Relaxed surfaces of Tl2SiGa2Se6 (I4/mcm)

Miller indices refer to the conventional cell with roughly a = 8.1 Å, c = 18.4 Å. A slab's termination, or an adsorbate's site, needn't be the most stable one. Unless it was free, the lattice is the bulk crystal's, which may come from another functional.

A (305) slab (20 Ga, 60 Se, 10 Si and 20 Tl atoms), relaxed in r2SCAN+rVV10 with the first 40 atoms held:
110
Lattice="8.0476 0 0 -4.0238 34.2222 0 0 0 25.215" pbc="T T F"
Ga 0 11.327 10.624
Se 1.263 9.25 10.675
Se 2.761 20.565 10.802
Si 4.024 18.662 10.98
Se 2.761 16.758 11.158
Ga 0 25.997 11.336
Se 1.263 28.073 11.285
Se 6.728 1.144 11.54
Se 1.32 23.984 11.505
Tl 4.024 26.217 11.496
Tl 0 33.133 11.549
Ga 4.024 33.353 11.709
Se 2.761 31.277 11.76
Se 5.287 8.37 11.887
Si 4.024 6.466 12.065
Se 5.287 4.562 12.243
Ga 0 13.801 12.421
Se -1.263 15.877 12.37
Se -1.32 11.788 12.59
Tl 4.024 14.021 12.581
Tl 0 20.937 12.634
Se -2.704 23.17 12.625
Se 5.287 19.081 12.845
Ga 4.024 21.157 12.794
Se -1.263 30.396 12.972
Si 0 28.492 13.15
Se -1.263 26.589 13.328
Ga 0 1.605 13.506
Se 1.263 3.682 13.455
Tl 4.024 1.825 13.666
Tl 0 8.741 13.719
Se 2.704 10.974 13.71
Se -2.704 33.814 13.675
Se 2.761 6.885 13.93
Ga 4.024 8.962 13.879
Se 1.263 18.2 14.057
Si 0 16.296 14.235
Se 1.263 14.393 14.413
Se 2.761 25.708 14.54
Ga 4.024 23.631 14.591
Se 2.704 15.654 7.203
Se 2.85 11.54 7.344
Tl 0.335 13.231 7.278
Se 1.04 19.019 7.426
Se 1.319 22.865 7.551
Ga 3.669 13.59 7.795
Se 2.79 30.388 8.027
Si 0.454 20.901 8.172
Se 2.711 26.265 8.156
Tl 0.173 28.104 8.168
Tl 7.694 0.962 8.33
Se 5.315 3.461 8.316
Se 7.139 6.831 8.437
Se 1.129 33.554 8.479
Ga 3.657 28.259 8.562
Se 6.732 10.652 8.662
Ga 4.36 1.392 8.929
Ga 4.026 16.23 9.133
Se 5.226 18.305 9.077
Si -0.34 8.704 9.197
Se 5.365 14.192 9.337
Tl 0.044 16.597 9.292
Tl 3.962 23.434 9.416
Se -1.32 25.519 9.365
Ga 0.032 23.552 9.508
Se -1.183 21.413 9.618
Se -2.751 32.75 9.704
Si 4.021 30.875 9.901
Se -2.734 28.952 10.104
Ga 3.986 4.034 10.232
Se 2.794 6.119 10.188
Tl 3.953 11.13 10.314
Se 2.638 2.015 10.436
Tl -0.068 4.316 10.366
Se 1.286 13.344 10.428
Se 2.738 21.615 14.787
Tl 4.092 30.643 14.849
Se 1.386 32.943 14.779
Tl 0.071 23.829 14.901
Se 1.23 28.839 15.027
Ga 0.037 30.924 14.983
Se 6.758 6.006 15.111
Si 0.003 4.083 15.314
Se 6.774 2.208 15.511
Se 5.207 13.545 15.597
Ga 3.992 11.407 15.707
Tl 0.061 11.525 15.799
Se 5.344 9.439 15.85
Tl 3.98 18.361 15.923
Se -1.341 20.766 15.878
Si 4.364 26.254 16.018
Se -1.202 16.653 16.138
Ga -0.002 18.728 16.082
Ga -0.336 33.566 16.286
Se -2.708 24.306 16.553
Se 2.895 1.404 16.736
Ga 0.367 6.699 16.653
Se -3.115 28.127 16.778
Se -1.291 31.498 16.899
Tl -3.67 33.997 16.885
Tl 3.851 6.854 17.047
Si 3.57 14.057 17.043
Se 1.312 8.693 17.059
Se 1.234 4.57 17.188
Ga 0.355 21.368 17.42
Se 2.705 12.093 17.664
Se 2.984 15.94 17.789
Tl 3.689 21.728 17.937
Se 1.174 23.418 17.871
Se 1.32 19.304 18.012
